Relaxed surfaces of NbLi3Te4 (P-43m)

Miller indices refer to the conventional cell with roughly a = 6.6 Å. A slab's termination, or an adsorbate's site, needn't be the most stable one. Unless it was free, the lattice is the bulk crystal's, which may come from another functional.

A (100) slab (12 Li, 4 Nb and 16 Te atoms), relaxed in r2SCAN+rVV10:
32
Lattice="6.517 0 0 0 13.034 0 0 0 27.814" pbc="T T F"
Li 0 0 7.754
Te 5.05 4.968 8.908
Te 1.467 8.066 8.908
Te 1.532 1.507 9.343
Te 4.985 11.527 9.343
Nb 0 6.517 10.399
Li 3.258 6.517 10.36
Li 6.335 3.323 10.679
Li 0.182 9.711 10.679
Nb 0 0 10.882
Li 3.258 0 10.907
Te 1.551 5.027 11.944
Te 4.966 8.007 11.944
Te 5.021 1.53 12.383
Te 1.496 11.504 12.383
Li 0 6.517 13.637
Li 0 0 14.177
Te 5.021 4.987 15.431
Te 1.496 8.047 15.431
Te 1.551 1.49 15.87
Te 4.966 11.544 15.87
Nb 0 6.517 16.932
Li 3.258 6.517 16.907
Li 6.335 3.194 17.135
Li 0.182 9.84 17.135
Nb 0 0 17.415
Li 3.258 0 17.454
Te 1.532 5.01 18.471
Te 4.985 8.024 18.471
Te 5.05 1.549 18.906
Te 1.467 11.485 18.906
Li 0 6.517 20.06

A (100) slab (6 Li, 2 Nb and 8 Te atoms), relaxed in r2SCAN+rVV10 with the first 8 atoms held:
16
Lattice="6.517 0 0 0 6.517 0 0 0 26.0731" pbc="T T F"
Te 1.518 1.518 10.425
Te 4.999 4.999 10.425
Li 0 0 12.166
Te 4.999 1.518 13.907
Te 1.518 4.999 13.907
Nb 0 0 15.425
Li 3.258 0 15.425
Li 0 3.258 15.425
Te 5.034 1.483 7.366
Te 1.483 5.034 7.366
Nb 0 0 8.885
Li 3.258 0 8.891
Li 0 3.258 8.891
Te 1.538 1.538 16.985
Te 4.979 4.979 16.985
Li 0 0 18.476

A (111) slab (9 Li, 3 Nb and 12 Te atoms), relaxed in r2SCAN+rVV10 with the first 12 atoms held:
24
Lattice="9.2164 0 0 4.6082 7.9816 0 0 0 26.815" pbc="T T F"
Li 4.608 0 11.153
Li 2.304 3.991 11.153
Li 6.912 3.991 11.153
Te 9.216 5.321 11.9
Te 2.462 1.421 12.158
Te 6.754 1.421 12.158
Te 4.608 5.139 12.158
Nb 4.608 2.661 13.034
Li 2.304 1.33 14.915
Li 6.912 1.33 14.915
Li 4.608 5.321 14.915
Te 4.608 2.661 15.662
Li 11.674 6.74 7.967
Te 7.071 4.082 8.436
Te 11.375 4.095 8.408
Te 9.234 7.803 8.408
Nb 9.187 5.304 9.235
Te 9.269 2.537 15.656
Te 6.831 6.758 15.656
Nb 0.43 0.248 16.947
Te 11.983 6.919 16.867
Li 3.785 0.171 17.421
Li 2.04 3.192 17.421
Te 1.682 0.971 19.137

A (311) slab (18 Li, 6 Nb and 24 Te atoms), relaxed in r2SCAN+rVV10 with the first 24 atoms held:
48
Lattice="9.2164 0 0 4.6082 15.2837 0 0 0 28.9249" pbc="T T F"
Li 4.608 0 11.71
Li 2.304 7.642 11.71
Li 6.912 7.642 11.71
Nb 9.216 5.558 12.693
Te 4.608 8.432 13.016
Te 9.216 8.146 13.15
Te 2.462 0.742 13.285
Te 6.754 0.742 13.285
Li 2.304 3.474 13.675
Li 6.912 3.474 13.675
Li 4.608 11.115 13.675
Nb 4.608 1.389 14.658
Te 9.216 4.263 14.98
Te 4.608 3.978 15.115
Te 6.754 11.858 15.25
Te 11.678 11.858 15.25
Li 9.216 6.947 15.64
Li 6.912 14.589 15.64
Li 11.521 14.589 15.64
Nb 4.608 12.505 16.622
Te 4.608 0.095 16.945
Te 4.608 15.093 17.08
Te 7.07 7.689 17.215
Te 11.363 7.689 17.215
Te 7.804 12.243 7.524
Te 11.606 14.176 8.278
Li 5.904 13.93 8.832
Nb 9.192 13.743 9.113
Te 6.543 8.765 9.232
Te 3.247 0.688 9.444
Te 11.617 9.319 9.462
Li 7.462 11.216 10.094
Li 11.704 12.055 10.077
Nb 4.634 9.704 10.695
Te 5.018 12.306 11.195
Te 2.085 4.884 11.321
Te 7.127 4.884 11.331
Te 9.384 12.562 11.526
Li 9.211 1.462 14.631
Li 9.216 12.612 16.445
Li 6.818 10.392 17.596
Li 11.642 10.37 17.594
Nb 9.253 8.377 18.535
Te 9.237 11.044 18.876
Te 4.623 11.324 18.936
Li 6.934 6.492 19.589
Te 9.118 7.273 20.954
Li 8.691 9.895 21.206
